Relaxed crystal structures

HfNbReRu (F-43m), relaxed in r2SCAN:
{"group": "F-43m", "cell": {"a": 6.419}, "sites": [["Nb", "4a", 0, 0, 0], ["Hf", "4b", 0.5, 0.5, 0.5], ["Ru", "4c", 0.25, 0.25, 0.25], ["Re", "4d", 0.75, 0.75, 0.75]]}

LuNbFeRu (F-43m), relaxed in r2SCAN:
{"group": "F-43m", "cell": {"a": 6.396}, "sites": [["Nb", "4a", 0, 0, 0], ["Lu", "4b", 0.5, 0.5, 0.5], ["Ru", "4c", 0.25, 0.25, 0.25], ["Fe", "4d", 0.75, 0.75, 0.75]]}

NbRu2Zn (Fm-3m), relaxed in PBEsol:
{"group": "Fm-3m", "cell": {"a": 6.112}, "sites": [["Ru", "8c", 0.25, 0.25, 0.25], ["Nb", "4a", 0, 0, 0], ["Zn", "4b", 0.5, 0.5, 0.5]]}

Lu2NbRuOs2 (P4/mmm), relaxed in r2SCAN:
{"group": "P4/mmm", "cell": {"a": 3.242, "c": 9.952}, "sites": [["Nb", "1a", 0, 0, 0], ["Os", "2h", 0.5, 0.5, 0.1508], ["Lu", "2g", 0, 0, 0.3342], ["Ru", "1d", 0.5, 0.5, 0.5]]}

Lu2NbRu2Ir (P4/mmm), relaxed in PBEsol:
{"group": "P4/mmm", "cell": {"a": 3.217, "c": 9.92}, "sites": [["Nb", "1a", 0, 0, 0], ["Ru", "2h", 0.5, 0.5, 0.1492], ["Lu", "2g", 0, 0, 0.3296], ["Ir", "1d", 0.5, 0.5, 0.5]]}

Y2NbRu3 (P4/mmm), relaxed in r2SCAN:
{"group": "P4/mmm", "cell": {"a": 3.274, "c": 10.201}, "sites": [["Nb", "1a", 0, 0, 0], ["Ru", "2h", 0.5, 0.5, 0.1433], ["Y", "2g", 0, 0, 0.3321], ["Ru", "1d", 0.5, 0.5, 0.5]]}

Y2NbRu2Os (P4/mmm), relaxed in PBEsol:
{"group": "P4/mmm", "cell": {"a": 3.242, "c": 10.183}, "sites": [["Nb", "1a", 0, 0, 0], ["Ru", "2h", 0.5, 0.5, 0.1425], ["Y", "2g", 0, 0, 0.331], ["Os", "1d", 0.5, 0.5, 0.5]]}

Lu2NbRu2Os (P4/mmm), relaxed in r2SCAN:
{"group": "P4/mmm", "cell": {"a": 3.242, "c": 9.963}, "sites": [["Nb", "1a", 0, 0, 0], ["Ru", "2h", 0.5, 0.5, 0.1475], ["Lu", "2g", 0, 0, 0.3336], ["Os", "1d", 0.5, 0.5, 0.5]]}

Y2NbRu3 (Cmmm), relaxed in PBEsol:
{"group": "Cmmm", "cell": {"a": 13.926, "b": 4.702, "c": 3.258}, "sites": [["Nb", "2a", 0, 0, 0], ["Y", "4g", 0.3336, 0, 0], ["Ru", "2c", 0.5, 0, 0.5], ["Ru", "4h", 0.1488, 0, 0.5]]}

Y2NbRu3 (Cmmm), relaxed in r2SCAN:
{"group": "Cmmm", "cell": {"a": 14.045, "b": 4.747, "c": 3.288}, "sites": [["Nb", "2a", 0, 0, 0], ["Y", "4g", 0.3338, 0, 0], ["Ru", "2c", 0.5, 0, 0.5], ["Ru", "4h", 0.1484, 0, 0.5]]}

Y2NbRu3 (P63/mmc), relaxed in r2SCAN:
{"group": "P6_3/mmc", "cell": {"a": 5.712, "c": 7.887}, "sites": [["Y", "4f", "1/3", "2/3", 0.059], ["Nb", "2a", 0, 0, 0], ["Ru", "6h", 0.8297, 0.6594, 0.25]]}

Y2NbRu3 (R-3m), relaxed in r2SCAN:
{"group": "R-3m", "cell": {"a": 5.677, "c": 12.061}, "sites": [["Y", "6c", 0, 0, 0.371], ["Nb", "3a", 0, 0, 0], ["Ru", "9d", 0.5, 0, 0.5]]}
